Relaxed point defects in MgCd2Te3 (Cc)

Each is one defect in a periodic cell, named by the atoms that it adds and removes. Nearby atoms may have rearranged, and its site needn't be the most stable one. Unless it was free, the lattice is the bulk crystal's, which may come from another functional.

One interstitial C atom (CCd16Mg8Te24, charge +3, atomic moments summing to 0.5 μB), relaxed in HSE06:
49
Lattice="-6.6237 -6.8828 7.498 6.6237 -6.8828 -7.498 9.2682 -6.8828 7.4988" pbc="T T T"
Mg 5.244 -8.056 -3.744
Cd 8.869 -10.211 -3.571
Te 3.957 -5.758 -2.957
Te 3.995 -10.305 -2.817
Te 7.842 -7.789 -2.764
Mg 3.879 -5.933 -0.263
Cd 8.132 -8.497 -0.115
Mg 0.034 -12.655 0.014
Mg 7.92 -12.537 -0.042
Cd 3.868 -10.34 -0.025
Cd 11.937 -10.326 0.681
Te 10.534 -12.663 0.865
Te 2.624 -12.649 0.952
Te 6.527 -10.388 0.988
Te 2.645 -8.015 0.958
Te 6.321 -5.317 1.122
Te 3.142 -3.52 1.127
C 4.905 -4.106 2.099
Mg 6.659 -14.885 3.65
Cd 10.537 -12.73 3.691
Cd 2.776 -12.482 3.741
Cd -1.252 -10.331 3.738
Mg 2.681 -7.971 3.717
Cd 6.681 -10.398 3.8
Cd -1.382 -5.767 3.824
Cd 6.817 -6.019 3.99
Te 5.212 -17.319 4.101
Te 9.361 -10.338 4.643
Te 9.212 -14.972 4.656
Te 5.371 -12.709 4.722
Te 1.382 -10.235 4.656
Te -2.671 -8.097 4.67
Te 5.263 -8.148 4.716
Te 1.293 -5.783 4.704
Cd 8.688 -10.375 7.304
Cd 9.298 -14.902 7.448
Cd 1.404 -10.148 7.442
Mg 5.334 -12.633 7.466
Cd 5.318 -8.079 7.538
Cd -2.52 -7.911 7.452
Te 8.034 -17.238 8.404
Te 4.01 -10.404 8.413
Te 0.088 -7.902 8.42
Te 3.962 -14.815 8.518
Te 7.902 -12.708 8.489
Te 7.983 -7.995 8.484
Cd 4.015 -10.295 11.205
Mg 3.986 -14.896 11.32
Te 2.792 -12.618 12.26

One interstitial C atom (CCd16Mg8Te24, charge +2), loosely relaxed in HSE06:
49
Lattice="-6.6237 -6.8828 7.498 6.6237 -6.8828 -7.498 9.2682 -6.8828 7.4988" pbc="T T T"
Mg 5.359 -8.046 -3.75
Cd 9.21 -10.419 -3.362
Te 4.116 -5.685 -2.975
Te 7.956 -7.986 -2.814
Te 3.952 -10.209 -2.729
Mg 4.344 -5.711 -0.293
Cd 11.93 -10.331 0.05
Cd 7.99 -8.022 0.002
Cd 4.049 -10.412 0.111
Te 2.535 -7.901 0.21
Mg 7.948 -12.615 0.286
Te 2.581 -12.604 1.014
Te 10.618 -12.624 0.966
Te 6.656 -10.283 1.042
Te 2.372 -4.613 1.401
C 2.641 -6.626 1.843
Cd 10.589 -17.182 3.746
Cd -1.134 -10.233 3.71
Cd 6.666 -5.683 3.731
Mg 6.498 -14.903 3.772
Cd 10.663 -12.605 3.768
Mg 2.764 -7.606 3.786
Cd 2.696 -12.533 3.867
Cd 6.622 -10.286 3.855
Cd -1.413 -5.691 3.888
Te 9.172 -14.872 4.519
Te 1.519 -10.061 4.546
Te -2.719 -8.084 4.64
Te 5.307 -17.192 4.726
Te 9.336 -10.302 4.685
Te 5.339 -7.948 4.706
Te 5.341 -12.615 4.774
Te 1.152 -5.755 5.041
Cd 8.812 -14.883 7.254
Cd -2.355 -7.508 7.291
Mg 9.293 -19.518 7.42
Cd 8.96 -10.424 7.407
Cd 1.458 -10.228 7.353
Mg 5.192 -12.618 7.532
Cd 5.387 -7.991 7.522
Te 8.005 -17.267 8.398
Te 0.144 -12.524 8.389
Te 4.045 -10.286 8.432
Te 3.996 -14.911 8.485
Te 7.793 -12.657 8.543
Te 0.02 -8.07 8.516
Te 8.063 -8.012 8.472
Mg 3.919 -14.876 11.239
Te 2.689 -12.61 12.179

One interstitial C atom (CCd16Mg8Te24, charge +1, atomic moments summing to 0.6 μB), loosely relaxed in HSE06:
49
Lattice="-6.6237 -6.8828 7.498 6.6237 -6.8828 -7.498 9.2682 -6.8828 7.4988" pbc="T T T"
Cd 9.276 -10.22 -3.654
Mg 5.339 -7.919 -3.676
Te 4.048 -10.273 -2.89
Te 7.954 -7.9 -2.779
Te 4.03 -5.75 -2.541
Cd 4.363 -10.832 -0.189
Mg 0.034 -12.627 0.004
Cd 8.005 -7.916 0.029
Cd 0.031 -3.361 0.029
Mg 8.021 -12.588 0.068
Cd 11.844 -10.337 0.055
Te 2.372 -8.407 0.116
Mg 4.088 -5.703 0.319
Te 2.635 -12.623 1.002
Te 6.773 -10.283 1.004
Te 2.661 -3.44 1.025
Te 10.596 -12.631 1.056
C 3.112 -7.279 1.53
Mg 2.794 -7.73 3.638
Mg 6.598 -14.883 3.715
Cd 10.598 -17.206 3.766
Cd 6.629 -10.294 3.849
Cd -1.264 -5.775 3.776
Cd 6.699 -5.656 3.794
Cd 2.695 -12.47 3.859
Cd 10.685 -12.545 3.892
Cd -1.283 -10.341 3.918
Te 9.23 -14.885 4.647
Te 1.447 -10.058 4.591
Te 5.337 -17.13 4.735
Te 9.316 -10.233 4.72
Te -2.661 -8.015 4.718
Te 5.342 -7.95 4.709
Te 5.357 -12.626 4.759
Te 1.362 -5.663 4.787
Cd 8.558 -14.988 7.356
Cd 1.401 -10.168 7.42
Mg 5.293 -12.563 7.533
Cd -2.642 -8.05 7.536
Cd 5.353 -7.978 7.534
Te 4.026 -10.29 8.446
Te 4.034 -14.84 8.49
Te 0.125 -12.475 8.469
Te 7.918 -12.546 8.457
Te 7.992 -7.956 8.538
Te 0.017 -7.931 8.453
Te 7.881 -17.364 8.555
Mg 4.005 -14.875 11.256
Te 2.724 -12.624 12.252

One interstitial C atom (CCd16Mg8Te24, atomic moments summing to 1 μB), loosely relaxed in HSE06:
49
Lattice="-6.6237 -6.8828 7.498 6.6237 -6.8828 -7.498 9.2682 -6.8828 7.4988" pbc="T T T"
Cd 9.242 -10.249 -3.683
Mg 5.323 -7.94 -3.652
Te 4.074 -10.326 -2.94
Te 7.949 -7.915 -2.766
Te 4.037 -5.739 -2.538
Cd 4.161 -10.589 -0.147
Mg 0.045 -12.61 0.015
Cd 11.854 -10.335 0.05
Cd 7.969 -7.93 0.049
Cd 0.005 -3.378 0.035
Mg 7.972 -12.556 0.088
Te 2.427 -8.339 0.207
Mg 4.028 -5.715 0.374
Te 2.645 -12.639 0.981
Te 6.683 -10.271 0.996
Te 2.647 -3.406 0.998
Te 10.572 -12.616 1.053
C 3.206 -7.217 1.697
Mg 6.559 -14.897 3.691
Mg 2.86 -7.724 3.715
Cd -1.244 -5.8 3.737
Cd 2.672 -12.482 3.823
Cd 6.63 -10.29 3.833
Cd 6.693 -5.667 3.783
Cd 10.681 -12.595 3.9
Cd -1.281 -10.37 3.862
Te 9.184 -14.921 4.563
Te 1.445 -10.065 4.584
Te 5.308 -17.146 4.721
Te 5.34 -12.627 4.737
Te 9.318 -10.256 4.716
Te -2.655 -8.039 4.68
Te 5.397 -7.959 4.792
Te 1.35 -5.674 4.819
Cd 8.851 -14.984 7.352
Cd 1.406 -10.183 7.41
Mg 5.307 -12.593 7.513
Cd -2.644 -8.035 7.497
Cd 5.376 -7.968 7.599
Te 7.931 -12.589 8.418
Te 4.039 -10.312 8.422
Te 0.008 -7.943 8.43
Te 7.888 -17.327 8.507
Te 4.011 -14.847 8.488
Te 0.104 -12.465 8.459
Te 8.017 -7.945 8.56
Cd 4.006 -10.328 11.244
Mg 3.998 -14.884 11.259
Te 2.727 -12.623 12.248

One interstitial C atom (CCd16Mg8Te24, charge -1, atomic moments summing to 0.5 μB), loosely relaxed in HSE06:
49
Lattice="-6.6237 -6.8828 7.498 6.6237 -6.8828 -7.498 9.2682 -6.8828 7.4988" pbc="T T T"
Mg 5.431 -7.935 -3.917
Te 4.084 -10.15 -2.932
Te 4.023 -5.77 -2.846
Te 7.923 -8.115 -2.678
Cd 3.725 -10.531 -0.09
Mg 3.972 -5.847 -0.073
Mg 7.953 -12.606 0.004
Cd 0.005 -3.293 0.031
Cd 7.817 -8.181 0.14
Cd 0.049 -7.983 0.061
C 2.087 -11.88 0.186
Te 10.558 -12.585 0.926
Te 6.577 -5.747 0.872
Te 2.684 -3.626 0.906
Te 6.445 -10.49 0.962
Te 2.701 -8.026 0.967
Te 2.346 -13.539 1.457
Mg 2.656 -8.048 3.713
Cd 6.561 -5.709 3.689
Cd 2.617 -3.476 3.724
Mg 6.69 -14.935 3.766
Cd 10.605 -12.608 3.759
Cd -1.332 -10.288 3.769
Cd 6.635 -10.325 3.777
Cd -1.311 -5.668 3.795
Cd 2.816 -12.707 4.053
Te 1.378 -10.339 4.644
Te 5.29 -17.15 4.672
Te 9.297 -14.921 4.711
Te 9.317 -10.263 4.682
Te 5.262 -8.023 4.661
Te 1.36 -5.812 4.734
Te -2.634 -7.983 4.768
Te 5.486 -12.68 4.858
Mg 9.352 -19.161 7.297
Cd 5.216 -17.122 7.51
Cd 1.414 -10.386 7.457
Cd 5.345 -7.992 7.502
Mg 5.369 -12.649 7.611
Cd -2.446 -8.228 7.597
Te 8.022 -7.776 8.313
Te 7.857 -17.114 8.446
Te 4.059 -10.348 8.401
Te 3.907 -14.842 8.511
Te 7.988 -12.542 8.468
Te 0.192 -8.058 8.489
Cd 4.047 -10.326 11.24
Mg 4.017 -14.877 11.293
Te 2.609 -12.617 12.046

One interstitial C atom (CCd16Mg8Te24, charge -2), relaxed in HSE06:
49
Lattice="-6.6237 -6.8828 7.498 6.6237 -6.8828 -7.498 9.2682 -6.8828 7.4988" pbc="T T T"
Mg 5.86 -7.985 -4.456
Te 4.222 -10.059 -3.052
Te 4.21 -5.933 -2.935
Te 8.148 -8.041 -2.821
Cd 4.186 -10.094 -0.219
Mg 4.168 -5.796 -0.162
Mg 7.889 -12.783 0.021
Cd 8.158 -8.055 -0.002
Cd 12.105 -10.492 0.073
Mg 0.254 -12.717 0.271
Cd -0.003 -3.195 0.375
Te 13.813 -14.1 0.677
Te 2.695 -7.933 0.831
Te 10.518 -12.688 0.898
Te 6.785 -10.365 0.876
Te 2.934 -12.33 0.964
Te 6.705 -5.839 0.974
Te 2.885 -3.677 1.003
C 0.054 -1.065 1.025
Mg 6.71 -14.954 3.635
Mg 2.596 -8.059 3.599
Cd 10.756 -12.613 3.749
Cd 6.794 -10.409 3.718
Cd 10.734 -17.225 3.809
Cd 2.782 -12.552 3.771
Cd 6.781 -5.798 3.846
Cd 2.792 -3.539 3.801
Cd -1.374 -10.286 3.866
Cd -1.395 -5.764 3.868
Te 5.236 -8.127 4.426
Te 9.316 -14.91 4.645
Te 5.471 -17.228 4.737
Te 5.452 -12.691 4.738
Te 1.366 -10.28 4.732
Te 1.354 -5.83 4.718
Te 9.393 -10.332 4.816
Te -2.733 -8.026 4.923
Cd 4.864 -8.31 7.195
Cd 9.259 -14.819 7.472
Mg 5.36 -12.673 7.508
Cd -4.379 -8.018 7.489
Cd 1.15 -10.242 7.591
Te -0.233 -8.001 8.424
Te 8.124 -17.185 8.522
Te 4.166 -14.98 8.493
Te 7.94 -12.518 8.494
Te 3.85 -10.544 8.461
Mg 4.025 -14.943 11.269
Te 2.813 -12.658 12.344

One interstitial C atom (CCd16Mg8Te24, charge +4), relaxed in HSE06:
49
Lattice="-6.6237 -6.8828 7.498 6.6237 -6.8828 -7.498 9.2682 -6.8828 7.4988" pbc="T T T"
Mg 5.24 -8.076 -3.754
Cd 8.819 -10.172 -3.538
Te 3.941 -5.773 -3.01
Te 3.999 -10.314 -2.806
Te 7.826 -7.754 -2.743
Mg 3.854 -5.967 -0.342
Mg 7.931 -12.494 -0.063
Cd 8.159 -8.543 -0.118
Mg 0.005 -12.669 0.026
Cd 3.851 -10.338 -0.023
Cd 11.943 -10.332 0.721
Te 10.527 -12.664 0.847
Te 2.597 -12.644 0.975
Te 6.507 -10.387 0.989
Te 2.644 -8.003 0.96
Te 3.176 -3.549 1.142
Te 6.272 -5.347 1.153
C 4.906 -4.122 2.105
Mg 6.7 -14.804 3.635
Cd 10.509 -12.734 3.67
Cd -1.259 -10.349 3.72
Mg 2.676 -7.972 3.714
Cd 2.792 -12.484 3.753
Cd 6.692 -10.389 3.793
Cd -1.395 -5.774 3.824
Te 5.203 -17.359 4.087
Cd 6.873 -6.073 4.052
Te 9.357 -10.346 4.646
Te 1.371 -10.245 4.645
Te 9.215 -14.985 4.662
Te 5.373 -12.696 4.732
Te 5.251 -8.151 4.723
Te -2.668 -8.12 4.676
Te 1.296 -5.77 4.682
Cd 8.645 -10.379 7.29
Cd 1.468 -10.057 7.401
Cd -2.455 -7.77 7.41
Cd 9.295 -14.896 7.456
Mg 5.342 -12.668 7.473
Cd 5.299 -8.093 7.552
Te 8.04 -17.234 8.398
Te 4.011 -10.439 8.423
Te 0.112 -7.876 8.415
Te 3.962 -14.826 8.534
Te 7.903 -12.709 8.499
Te 7.961 -8.008 8.482
Cd 4.03 -10.289 11.21
Mg 3.981 -14.908 11.332
Te 2.829 -12.615 12.277
